Relaxed surfaces of GdNaCs2HF5 (Amm2)

Miller indices refer to the conventional cell with roughly a = 9.1 Å, b = 12.9 Å, c = 12.9 Å. A slab's termination, or an adsorbate's site, needn't be the most stable one. Unless it was free, the lattice is the bulk crystal's, which may come from another functional.

A (100) slab (16 Cs, 40 F, 8 Gd, 8 H and 8 Na atoms, net moment 56 μB), relaxed in r2SCAN with the first 40 atoms held:
80
Lattice="9.1178 0 0 0.0029 9.1178 0 0 0 32.4119" pbc="T T F"
F 2.345 0.004 12.749
F 6.782 0.003 12.749
F 4.565 2.223 12.749
F 9.115 2.336 12.749
Gd 0.003 4.556 12.749
F 2.225 4.554 12.749
Na 4.558 4.561 12.749
F 6.896 4.553 12.749
F 9.116 6.773 12.749
F 4.566 6.894 12.749
Na 0.007 9.114 12.749
Gd 4.565 9.117 12.749
F 4.577 0.005 14.969
Cs 2.298 2.301 15.014
Cs 6.815 2.304 15.01
F 9.115 4.541 14.969
Cs 2.295 6.825 15.018
Cs 6.819 6.821 15.014
F 4.566 4.554 15.085
H 0.024 9.097 15.104
H 2.186 0.002 17.308
Na 4.562 0 17.308
F 6.888 0 17.308
Gd 9.076 0.042 17.308
F 0 2.23 17.308
F 4.575 2.338 17.308
F 2.342 4.544 17.308
F 6.781 4.543 17.308
Na 0.001 4.555 17.308
Gd 4.561 4.558 17.308
F 4.576 6.777 17.308
H 9.118 6.932 17.308
F 4.566 4.554 19.531
H 0.024 9.097 19.513
F 4.577 0.005 19.647
Cs 2.298 2.301 19.603
Cs 6.815 2.304 19.606
F 9.115 4.541 19.647
Cs 2.295 6.825 19.599
Cs 6.819 6.821 19.603
H 2.174 0 8.146
H 0.002 6.944 8.146
Gd 9.078 0.04 8.179
F 0.008 2.202 8.257
F 4.588 2.36 8.266
Na 0.007 4.543 8.283
F 2.378 4.534 8.265
F 6.759 4.53 8.266
Gd 4.568 4.551 8.269
F 4.586 6.741 8.265
Na 4.578 9.113 8.283
F 6.918 9.111 8.257
H 0.009 9.112 10.273
Cs 2.292 2.29 10.44
F 4.565 4.554 10.408
Cs 2.285 6.835 10.419
Cs 6.83 6.826 10.44
Cs 6.828 2.291 10.454
F 0.003 4.553 10.535
F 4.568 9.116 10.535
F 2.349 0.001 21.904
Gd 4.562 -0.001 21.865
F 6.776 0.001 21.899
F 4.563 2.222 21.872
F 9.118 2.342 21.899
Gd 0.002 4.556 21.865
F 2.223 4.556 21.877
Na 4.56 4.56 21.923
F 6.898 4.556 21.872
F 9.119 6.769 21.904
F 4.564 6.896 21.877
Na 0.006 9.115 22.027
F 4.566 0 24.078
Cs 2.361 2.358 24.105
Cs 6.761 2.357 24.107
F 0.001 4.552 24.078
Cs 2.363 6.757 24.103
Cs 6.762 6.758 24.105
F 4.561 4.559 24.186
H 0.005 9.115 24.414

A (111) slab (16 Cs, 40 F, 8 Gd, 8 H and 8 Na atoms, net moment 56 μB), relaxed in r2SCAN with the first 32 atoms held:
80
Lattice="9.1178 0 0 -0.0029 12.8949 0 0 0 29.2037" pbc="T T F"
F 2.336 3.226 12.988
Gd 4.556 3.223 12.992
F 6.773 3.227 12.988
Na 9.114 3.221 12.994
Cs 2.303 6.452 12.96
Cs 6.82 6.452 12.965
Na -0.001 9.669 12.993
F 2.337 9.66 13.002
Gd 4.557 9.671 12.991
F 6.776 9.661 13.001
Cs 2.298 12.893 13.014
Cs 6.822 12.893 13.008
F 0.005 1.566 14.649
F 4.554 1.652 14.563
F 4.541 4.797 14.557
F 0 8.025 14.637
F 4.543 8.101 14.561
F 4.552 11.239 14.566
H 9.097 4.874 14.67
F 0.003 11.313 14.657
Na 4.563 0.002 16.213
Cs 2.301 3.201 16.216
Cs 6.825 3.206 16.216
F 2.23 6.448 16.214
Na 4.555 6.448 16.214
H 6.932 6.449 16.213
Gd 0.042 6.478 16.185
Cs 2.303 9.702 16.21
Cs 6.82 9.697 16.21
Gd -0.003 12.893 16.217
F 2.222 12.891 16.219
F 6.893 12.892 16.218
F 0.013 1.757 8.403
F 0.018 4.748 8.417
F 0.017 8.162 8.433
H -0.003 11.158 8.407
Gd 0.056 0.012 9.599
H 6.838 0.002 9.713
Cs 2.132 3.256 9.745
Cs 7.001 3.261 9.726
Gd 0.006 6.449 9.711
Cs 7 9.644 9.738
F 2.286 0.004 9.774
F 2.288 6.444 9.841
F 6.843 6.444 9.831
Cs 2.134 9.644 9.755
Na 4.549 0 10.023
Na 4.566 6.446 10.031
H 9.091 1.458 11.346
H 9.113 11.392 11.313
F 4.532 1.704 11.368
F 4.556 4.736 11.356
F 0.008 4.908 11.387
F 0.009 7.967 11.404
F 4.556 8.151 11.366
F 4.532 11.191 11.37
F 0.002 1.509 17.842
F 4.558 1.684 17.808
F 4.547 4.758 17.817
H 0.005 4.974 17.821
F 4.544 8.14 17.811
F 4.555 11.205 17.8
F 0 11.371 17.832
H 9.097 7.91 17.861
Na 0 3.268 19.111
Na 9.113 9.635 19.128
F 6.834 3.219 19.349
F 2.279 9.674 19.346
F 6.83 9.682 19.348
F 2.283 3.218 19.35
Cs 2.448 0.002 19.458
Cs 6.666 0.001 19.456
Gd 4.559 3.217 19.493
Cs 2.484 6.443 19.505
Cs 6.645 6.444 19.505
Gd 4.556 9.676 19.49
F 4.558 1.506 20.774
F 4.558 4.907 20.808
F 4.558 7.984 20.802
F 4.552 11.389 20.769

A (001) slab (16 Cs, 40 F, 8 Gd, 8 H and 8 Na atoms, net moment 56 μB), relaxed in r2SCAN with the first 32 atoms held:
80
Lattice="9.1184 0 0 0 12.8966 0 0 0 29.202" pbc="T T F"
Cs 2.291 0 13.01
Cs 6.828 0 13.01
Na 0 3.227 12.992
F 2.339 3.24 12.999
Gd 4.559 3.225 12.993
F 6.779 3.24 12.999
Cs 2.298 6.448 12.955
Cs 6.82 6.448 12.955
Na 0 9.67 12.992
F 2.339 9.656 12.999
Gd 4.559 9.671 12.993
F 6.779 9.656 12.999
F 4.559 1.655 14.566
F 4.559 4.799 14.559
F 0 4.871 14.636
F 0 8.025 14.636
F 4.559 8.098 14.559
F 4.559 11.241 14.566
F 0 1.579 14.655
F 0 11.317 14.655
Gd 0 0 16.214
F 2.223 0 16.221
Na 4.559 0 16.21
F 6.895 0 16.221
Cs 2.295 3.197 16.211
Cs 6.824 3.197 16.211
Gd 0 6.448 16.154
H 2.205 6.448 16.242
Na 4.559 6.448 16.219
H 6.914 6.448 16.242
Cs 2.295 9.7 16.211
Cs 6.824 9.7 16.211
F 0 1.748 8.395
F 0 4.746 8.412
F 0 8.15 8.412
F 0 11.148 8.395
Gd 0 0 9.585
H 2.289 0 9.721
H 6.83 0 9.721
Cs 2.122 3.267 9.736
Cs 6.997 3.267 9.736
Gd 0 6.448 9.703
Cs 2.122 9.63 9.736
Cs 6.997 9.63 9.736
F 2.282 6.448 9.829
F 6.837 6.448 9.829
Na 4.559 0 10.026
Na 4.559 6.448 10.028
H 0 1.484 11.324
H 0 11.412 11.324
F 4.559 1.706 11.373
F 4.559 4.741 11.358
F 0 4.92 11.388
F 0 7.977 11.388
F 4.559 8.156 11.358
F 4.559 11.191 11.373
F 0 1.517 17.833
F 4.559 1.689 17.797
F 4.559 4.754 17.809
H 0 4.968 17.809
H 0 7.928 17.809
F 4.559 8.143 17.809
F 4.559 11.208 17.797
F 0 11.38 17.833
Na 0 3.269 19.11
Na 0 9.628 19.11
F 2.283 3.217 19.343
F 6.836 3.217 19.343
F 2.283 9.68 19.343
F 6.836 9.68 19.343
Cs 2.45 0 19.454
Cs 6.668 0 19.454
Gd 4.559 3.219 19.485
Cs 2.473 6.448 19.509
Cs 6.646 6.448 19.509
Gd 4.559 9.678 19.485
F 4.559 1.506 20.764
F 4.559 4.909 20.798
F 4.559 7.987 20.798
F 4.559 11.391 20.764
